Relaxed crystal structures

PtHg2 (P4/mmm), relaxed in PBE:
{"group": "P4/mmm", "cell": {"a": 4.831, "c": 2.972}, "sites": [["Pt", "1a", 0, 0, 0], ["Hg", "2e", 0, 0.5, 0.5]]}

Hg3CdTe4 (P-43m), relaxed in PBE:
{"group": "P-43m", "cell": {"a": 6.643}, "sites": [["Cd", "1a", 0, 0, 0], ["Hg", "3c", 0, 0.5, 0.5], ["Te", "4e", 0.2493, 0.2493, 0.2493]]}

CuHg3Te4 (P-43m), relaxed in PBE:
{"group": "P-43m", "cell": {"a": 6.44}, "sites": [["Cu", "1a", 0, 0, 0], ["Hg", "3c", 0, 0.5, 0.5], ["Te", "4e", 0.2322, 0.2322, 0.2322]]}

HgTe (Fm-3m), relaxed in PBE:
{"group": "Fm-3m", "cell": {"a": 6.142}, "sites": [["Hg", "4a", 0, 0, 0], ["Te", "4b", 0.5, 0.5, 0.5]]}

Hg5In2Te8 (I-4m2), relaxed in PBE:
{"group": "I-4m2", "cell": {"a": 9.255, "c": 12.927}, "sites": [["Hg", "2b", 0, 0, 0.5], ["Hg", "8h", 0.2722, 0.7722, 0.25], ["In", "4f", 0, 0.5, 0.9964], ["Te", "8i", 0.2299, 0, 0.1084], ["Te", "8i", 0.2512, 0, 0.6304]]}

Hg5In2Te8 (P-4m2), relaxed in PBE:
{"group": "P-4m2", "cell": {"a": 4.623, "c": 26.702}, "sites": [["Hg", "1a", 0, 0, 0], ["Te", "2g", 0, 0.5, 0.0637], ["Hg", "2f", 0.5, 0.5, 0.1273], ["Te", "2g", 0, 0.5, 0.8088], ["Hg", "2e", 0, 0, 0.2547], ["Te", "2g", 0, 0.5, 0.3187], ["In", "2f", 0.5, 0.5, 0.3878], ["Te", "2g", 0, 0.5, 0.5535]]}

Hg7In2Te10 (P-4m2), relaxed in PBE:
{"group": "P-4m2", "cell": {"a": 4.642, "c": 33.284}, "sites": [["Hg", "1a", 0, 0, 0], ["Te", "2g", 0, 0.5, 0.0508], ["Hg", "2f", 0.5, 0.5, 0.1016], ["Te", "2g", 0, 0.5, 0.8476], ["Hg", "2e", 0, 0, 0.2031], ["Te", "2g", 0, 0.5, 0.2541], ["Hg", "2f", 0.5, 0.5, 0.3048], ["Te", "2g", 0, 0.5, 0.6441], ["In", "2e", 0, 0, 0.411], ["Te", "2g", 0, 0.5, 0.4578]]}

Hg5Ga2Te8 (P-4m2), relaxed in PBE:
{"group": "P-4m2", "cell": {"a": 4.514, "c": 26.406}, "sites": [["Hg", "1a", 0, 0, 0], ["Te", "2g", 0, 0.5, 0.0663], ["Hg", "2f", 0.5, 0.5, 0.1326], ["Te", "2g", 0, 0.5, 0.8011], ["Hg", "2e", 0, 0, 0.2652], ["Te", "2g", 0, 0.5, 0.3317], ["Ga", "2f", 0.5, 0.5, 0.3947], ["Te", "2g", 0, 0.5, 0.5515]]}

Tl2Hg7Te10 (P-4m2), relaxed in PBE:
{"group": "P-4m2", "cell": {"a": 4.639, "c": 33.407}, "sites": [["Hg", "1a", 0, 0, 0], ["Te", "2g", 0, 0.5, 0.0506], ["Hg", "2f", 0.5, 0.5, 0.1014], ["Te", "2g", 0, 0.5, 0.8481], ["Hg", "2e", 0, 0, 0.2028], ["Te", "2g", 0, 0.5, 0.253], ["Hg", "2f", 0.5, 0.5, 0.3042], ["Te", "2g", 0, 0.5, 0.6467], ["Tl", "2e", 0, 0, 0.418], ["Te", "2g", 0, 0.5, 0.4936]]}
